Relaxed structures from a DFT study of atomic Zn adsorbed on Mo(110)

They can include metastable forms and reference structures, such as a clean host or a free molecule. Learned potentials proposed many of the starting structures, and made any amorphous part.

A slab (Mo64Zn), relaxed in rev-vdW-DF2 with the first 32 atoms held:
65
Lattice="10.9074 0 0 -3.6358 10.2836 0 0 0 22.5" pbc="T T F"
Mo 0 0 6
Mo 2.727 0 6
Mo 5.454 0 6
Mo 8.181 0 6
Mo -0.909 2.571 6
Mo 1.818 2.571 6
Mo 4.545 2.571 6
Mo 7.272 2.571 6
Mo -1.818 5.142 6
Mo 0.909 5.142 6
Mo 3.636 5.142 6
Mo 6.363 5.142 6
Mo -2.727 7.713 6
Mo 0 7.713 6
Mo 2.727 7.713 6
Mo 5.454 7.713 6
Mo 0.909 1.285 8.226
Mo 3.636 1.285 8.226
Mo 6.363 1.285 8.226
Mo 9.089 1.285 8.226
Mo 0 3.856 8.226
Mo 2.727 3.856 8.226
Mo 5.454 3.856 8.226
Mo 8.181 3.856 8.226
Mo -0.909 6.427 8.226
Mo 1.818 6.427 8.226
Mo 4.545 6.427 8.226
Mo 7.272 6.427 8.226
Mo -1.818 8.998 8.226
Mo 0.909 8.998 8.226
Mo 3.636 8.998 8.226
Mo 6.363 8.998 8.226
Mo 2.727 0 10.46
Mo 5.447 0.001 10.46
Mo 8.181 0 10.461
Mo -0.903 2.579 10.451
Mo 1.822 2.569 10.465
Mo 4.553 2.565 10.471
Mo 7.268 2.577 10.46
Mo 0.909 5.142 10.465
Mo 3.639 5.139 10.465
Mo 6.363 5.142 10.46
Mo 9.087 5.145 10.465
Mo -0.004 7.714 10.465
Mo 2.721 7.705 10.451
Mo 5.457 7.707 10.46
Mo 8.173 7.718 10.471
Mo -3.629 10.282 10.46
Mo 0.926 1.279 12.604
Mo 3.636 1.287 12.605
Mo 6.362 1.286 12.64
Mo 9.114 1.321 12.583
Mo 0.003 3.86 12.599
Mo 2.72 3.861 12.606
Mo 5.452 3.855 12.605
Mo 8.168 3.87 12.604
Mo -0.902 6.422 12.606
Mo 1.815 6.423 12.599
Mo 4.557 6.414 12.604
Mo 7.273 6.428 12.605
Mo -1.818 8.996 12.605
Mo 0.892 9.005 12.604
Mo 3.611 8.963 12.583
Mo 6.364 8.997 12.64
Zn 8.182 -0.001 14.641

A slab (Mo64Zn), relaxed in rev-vdW-DF2 with the first 32 atoms held:
65
Lattice="10.9074 0 0 -3.6358 10.2836 0 0 0 22.5" pbc="T T F"
Mo 0 0 6
Mo 2.727 0 6
Mo 5.454 0 6
Mo 8.181 0 6
Mo -0.909 2.571 6
Mo 1.818 2.571 6
Mo 4.545 2.571 6
Mo 7.272 2.571 6
Mo -1.818 5.142 6
Mo 0.909 5.142 6
Mo 3.636 5.142 6
Mo 6.363 5.142 6
Mo -2.727 7.713 6
Mo 0 7.713 6
Mo 2.727 7.713 6
Mo 5.454 7.713 6
Mo 0.909 1.285 8.226
Mo 3.636 1.285 8.226
Mo 6.363 1.285 8.226
Mo 9.089 1.285 8.226
Mo 0 3.856 8.226
Mo 2.727 3.856 8.226
Mo 5.454 3.856 8.226
Mo 8.181 3.856 8.226
Mo -0.909 6.427 8.226
Mo 1.818 6.427 8.226
Mo 4.545 6.427 8.226
Mo 7.272 6.427 8.226
Mo -1.818 8.998 8.226
Mo 0.909 8.998 8.226
Mo 3.636 8.998 8.226
Mo 6.363 8.998 8.226
Mo 5.449 0.006 10.46
Mo 8.186 0.007 10.452
Mo -0.909 2.571 10.465
Mo 1.821 2.568 10.466
Mo 4.545 2.571 10.461
Mo 7.269 2.574 10.466
Mo 0.903 5.135 10.451
Mo 3.64 5.137 10.459
Mo 6.355 5.147 10.471
Mo 9.086 5.143 10.466
Mo -2.727 7.713 10.46
Mo -0.007 7.714 10.46
Mo 2.727 7.713 10.461
Mo 5.461 7.711 10.46
Mo -3.632 10.282 10.466
Mo -0.902 10.278 10.47
Mo 0.901 1.291 12.605
Mo 3.635 1.284 12.606
Mo 6.351 1.3 12.604
Mo 9.092 1.289 12.599
Mo 2.739 3.843 12.604
Mo -0.004 3.852 12.599
Mo 5.455 3.857 12.606
Mo 8.189 3.852 12.606
Mo -0.926 6.435 12.604
Mo 1.794 6.39 12.582
Mo 4.545 6.427 12.64
Mo 7.271 6.426 12.606
Mo -1.817 8.999 12.606
Mo 0.908 9.001 12.64
Mo 3.659 9.034 12.583
Mo 6.38 8.991 12.604
Zn 2.723 7.714 14.641
